Relaxed surfaces of NaB3H8 (Pmn21)

Miller indices refer to the conventional cell with roughly a = 7.6 Å, b = 5.8 Å, c = 4.4 Å. A slab's termination, or an adsorbate's site, needn't be the most stable one. Unless it was free, the lattice is the bulk crystal's, which may come from another functional.

A (100) slab (12 B, 32 H and 4 Na atoms), relaxed in r2SCAN+rVV10:
48
Lattice="4.3935 0 0 0 5.7676 0 0 0 29.0008" pbc="T T F"
H 0.282 3.521 7.32
H 3.265 4.779 7.523
H 0.813 5.345 7.514
B 4.377 4.586 7.946
H 4.126 2.046 8.527
H 1.643 2.754 8.595
B 0.463 3.003 8.629
Na 2.208 0.457 8.997
B 0.004 4.345 9.711
H 0.3 3.17 10.056
H 3.292 4.444 10.181
H 0.855 4.972 10.296
H 3.077 0.808 11.187
H 1.119 1.364 11.209
H 2.526 2.639 11.231
B 2.22 1.499 11.681
B 2.724 2.926 12.617
H 3.916 3.087 12.638
H 2.065 3.94 12.632
Na 0.008 5.362 12.571
B 2.165 1.454 13.454
H 1.038 1.338 13.864
H 2.968 0.711 13.966
H 2.489 2.563 13.973
H 0.293 3.204 15.028
H 0.771 5.056 15.034
H 3.235 4.43 15.137
B 4.362 4.313 15.546
Na 2.205 0.406 16.43
H 4.262 1.828 16.368
H 1.719 2.681 16.363
B 0.527 2.841 16.384
B 0.023 4.269 17.319
H 0.329 3.128 17.77
H 3.316 4.404 17.792
H 0.88 4.96 17.814
H 3.052 0.796 18.705
H 1.095 1.323 18.82
H 2.497 2.597 18.945
B 2.2 1.423 19.29
Na 0.011 5.31 20.004
B 2.66 2.765 20.372
H 3.84 3.013 20.406
H 1.93 3.722 20.474
B 2.18 1.182 21.054
H 3.009 0.423 21.487
H 1.068 0.989 21.478
H 2.479 2.247 21.681

A (011) slab (18 B, 48 H and 6 Na atoms), relaxed in r2SCAN+rVV10 with the first 26 atoms held:
72
Lattice="7.2504 0 0 0 7.5873 0 0 0 25.776" pbc="T T F"
H 1.561 3.794 10.905
H 2.743 0 11.376
H 0.415 1.326 11.558
H 0.415 6.262 11.558
H 4.214 2.468 11.69
H 4.214 5.119 11.69
Na 6.239 3.794 11.894
B 1.964 3.794 12.046
H 2.353 2.423 12.073
H 2.353 5.164 12.073
B 7.086 0.888 12.519
B 3.441 2.906 12.504
B 3.441 4.681 12.504
B 7.086 6.7 12.519
H 6.017 1.4 12.742
H 6.017 6.187 12.742
H 1.108 3.794 12.892
Na 4.268 0 13.154
H 0.54 1.371 13.454
H 0.54 6.217 13.454
H 3.51 2.394 13.594
H 3.51 5.194 13.594
B 0.669 0 13.822
H 1.877 0 13.907
H 6.149 3.794 14.4
H 0.081 0 14.871
H 4.115 3.794 7.457
H 2.887 1.322 8.024
H 6.829 2.457 8.007
H 6.829 5.13 8.007
H 2.887 6.265 8.024
H 4.998 2.41 8.554
Na 1.709 3.794 8.599
B 4.607 3.794 8.556
H 4.998 5.177 8.554
B 6.117 2.899 8.877
B 6.117 4.688 8.877
B 2.39 0.893 9.032
B 2.39 6.694 9.032
H 1.335 1.396 9.336
H 1.335 6.192 9.336
H 3.845 3.794 9.489
Na 6.9 0 9.762
H 3.137 1.375 9.937
H 3.137 6.212 9.937
H 6.301 2.429 9.977
H 6.301 5.159 9.977
B 3.281 0 10.294
H 4.495 0 10.323
H 4.789 1.333 15.168
H 1.541 2.465 15.158
H 1.541 5.123 15.158
H 4.789 6.254 15.168
Na 3.531 3.794 15.426
B 6.562 3.794 15.546
H 6.94 2.41 15.604
H 6.94 5.178 15.604
B 0.789 2.901 15.999
B 0.789 4.687 15.999
B 4.352 0.887 16.203
B 4.352 6.7 16.203
H 5.696 3.794 16.384
Na 1.547 0 16.492
H 3.329 1.409 16.583
H 3.329 6.178 16.583
H 5.174 1.367 17.034
H 5.174 6.221 17.034
H 0.911 2.445 17.111
H 0.911 5.142 17.111
H 6.577 0 17.212
B 5.385 0 17.375
H 5.025 0 18.515

A (310) slab (30 B, 80 H and 10 Na atoms), relaxed in r2SCAN+rVV10 with the first 48 atoms held:
120
Lattice="4.3935 0 0 0 18.8931 0 0 0 27.5099" pbc="T T F"
H 0.3 10.274 12.042
B 2.711 16.273 12.027
H 3.903 16.427 12.094
H 3.006 1.239 12.191
H 0.3 3.892 12.237
B 4.377 5.117 12.246
Na 2.196 7.174 12.179
B 2.18 14.587 12.257
H 3.006 13.725 12.438
H 2.048 17.2 12.434
H 1.065 1.753 12.497
H 3.262 11.399 12.585
H 1.065 14.299 12.609
H 3.262 5.053 12.697
H 4.244 8.499 12.76
H 0.809 11.973 12.755
B 2.18 1.689 12.947
B 4.377 11.112 12.937
H 2.497 2.914 12.957
H 0.809 5.567 13.003
Na 0 18.525 13.014
H 1.706 9.272 13.099
B 0.514 9.425 13.167
H 2.497 15.424 13.151
B 2.711 2.662 14.343
H 3.903 2.816 14.411
H 0.3 15.556 14.359
H 3.006 6.521 14.507
Na 2.196 12.456 14.496
B 2.18 0.976 14.573
H 0.3 9.174 14.553
B 4.377 10.399 14.563
H 2.048 3.589 14.75
H 3.006 0.114 14.755
H 1.065 7.035 14.813
H 1.065 0.688 14.925
H 3.262 16.681 14.901
H 3.262 10.335 15.013
H 4.244 13.781 15.076
H 0.809 17.255 15.071
Na 0 4.914 15.331
B 2.18 6.971 15.264
H 2.497 8.196 15.273
H 0.809 10.849 15.319
B 4.377 16.394 15.253
H 1.706 14.554 15.415
H 2.497 1.813 15.468
B 0.514 14.708 15.483
H 0.269 0.3 7.437
H 3.007 9.111 7.623
H 1.117 9.77 7.799
H 4.203 17.307 7.761
H 2.602 10.929 8.032
H 3.196 1.27 8.12
B 2.22 9.747 8.284
H 1.671 17.978 8.261
B 0.484 18.114 8.334
B 4.3 0.93 8.469
H 0.684 1.856 8.473
Na 0.06 8.097 8.875
B 2.735 11.019 9.451
H 3.917 11.235 9.534
H 2.019 11.973 9.622
H 0.244 17.591 9.65
H 0.273 4.983 9.711
H 3.019 14.84 9.862
B 4.294 18.772 9.907
Na 2.129 1.609 10.024
B 2.216 9.41 10.029
H 1.089 15.353 10.146
H 3.312 6.199 10.253
H 3.185 18.574 10.339
H 0.895 6.649 10.442
H 3.037 8.616 10.424
H 4.144 3.24 10.468
H 1.113 9.192 10.454
B 0.015 5.832 10.607
B 2.193 15.281 10.625
H 2.5 16.512 10.637
H 1.656 3.916 10.736
H 2.509 10.415 10.73
H 0.689 0.176 10.782
B 0.476 4.115 10.849
Na 0.036 13.423 10.795
B 2.673 7.973 16.661
H 2.885 11.912 16.728
Na 2.233 17.557 16.715
H 0.312 1.673 16.78
H 3.853 8.172 16.774
B 2.212 6.255 16.902
H 0.303 14.469 16.873
B 4.39 15.7 16.885
H 1.947 8.848 17.042
H 3.31 2.895 17.056
H 0.84 3.472 17.086
H 3.092 5.439 17.068
H 0.988 12.407 17.171
H 1.115 5.889 17.257
H 3.286 15.628 17.364
B 0.019 2.678 17.481
Na 4.326 10.479 17.485
B 2.097 12.209 17.602
H 0.822 16.14 17.648
H 2.47 7.104 17.799
H 4.215 0.114 17.888
H 2.441 13.389 17.86
H 1.72 0.853 17.976
B 0.538 1.069 18.059
Na 2.256 3.991 18.635
H 2.881 10.231 19.037
B 2.104 11.158 19.041
B 0.023 2.34 19.225
B 2.681 12.867 19.176
H 3.868 13.003 19.249
H 0.999 10.817 19.39
H 0.405 1.158 19.478
H 3.314 2.317 19.711
H 2.006 13.673 19.749
H 0.81 2.976 19.887
H 2.466 11.788 20.072

A (210) slab (24 B, 64 H and 8 Na atoms), relaxed in r2SCAN+rVV10 with the first 40 atoms held:
96
Lattice="4.3935 0 0 0 13.8068 0 0 0 29.0251" pbc="T T F"
H 0.3 10.319 11.949
H 0.809 5.517 12.107
H 4.244 8.448 12.359
H 3.262 11.337 12.673
H 1.706 9.153 12.823
B 2.18 0.728 12.884
B 2.711 2.429 12.94
B 0.514 9.293 12.915
H 0.809 11.874 12.937
H 3.006 13.655 12.919
H 3.903 2.569 13.033
B 4.377 10.994 12.972
H 1.065 0.385 13.183
H 2.048 3.274 13.497
H 3.006 6.205 13.749
H 2.497 1.403 13.906
H 1.065 6.661 14.137
H 0.3 8.813 14.239
Na 0 4.483 14.292
B 4.377 10.019 14.455
B 2.18 6.522 14.571
Na 2.196 12.058 14.734
H 2.497 7.728 14.786
H 3.262 9.88 14.888
H 0.3 1.331 15.119
H 0.809 10.335 15.276
H 4.244 13.266 15.528
H 3.262 2.349 15.842
H 1.706 0.165 15.992
B 0.514 0.305 16.085
B 4.377 2.006 16.141
H 0.809 2.886 16.106
H 3.006 4.667 16.088
B 2.18 5.546 16.054
B 2.711 7.247 16.11
H 3.903 7.387 16.202
H 1.065 5.204 16.353
H 2.048 8.093 16.666
H 3.006 11.024 16.918
H 2.497 6.222 17.076
H 3.017 10.033 7.42
H 1.112 10.653 7.642
H 2.586 11.791 8.03
B 2.211 10.584 8.133
Na 0.035 8.831 8.56
H 0.434 5.843 8.759
H 4.265 3.962 8.983
H 1.769 4.509 9.519
H 3.405 6.849 9.546
B 2.71 11.692 9.456
B 0.589 4.679 9.617
H 3.895 11.894 9.565
H 2.002 12.627 9.739
B 0.107 6.413 9.831
B 2.169 10.036 9.824
H 0.959 7.269 9.939
H 2.953 9.171 10.129
H 1.052 9.815 10.2
H 3.041 1.378 10.576
H 2.489 10.935 10.648
H 1.1 1.82 10.921
H 0.331 4.114 10.886
B 0.023 5.295 11.21
Na 0.047 13.58 11.229
B 2.203 1.683 11.389
H 2.501 2.897 11.609
H 3.285 5.125 11.593
Na 2.266 7.169 11.719
Na 0.069 9.372 17.307
H 1.088 11.416 17.432
H 0.305 13.644 17.416
B 0.007 1.051 17.637
Na 2.244 2.961 17.796
B 2.219 11.245 17.815
H 3.297 0.914 18.104
H 2.527 12.426 18.139
H 0.844 1.356 18.449
H 0.292 5.606 18.377
H 3.249 6.725 18.825
H 0.756 7.37 18.896
H 3.156 9.272 19.086
B 4.366 6.504 19.201
B 2.304 10.127 19.194
H 4.198 3.914 19.286
B 2.786 11.861 19.408
H 1.698 4.647 19.46
H 1.208 9.692 19.479
H 3.965 12.032 19.506
B 0.514 4.848 19.569
H 2.069 12.579 20.043
H 2.631 10.697 20.266
Na 2.231 7.71 20.465
B 0.014 5.957 20.892
H 0.389 4.75 20.995
H 3.309 5.888 21.383
H 0.82 6.507 21.605
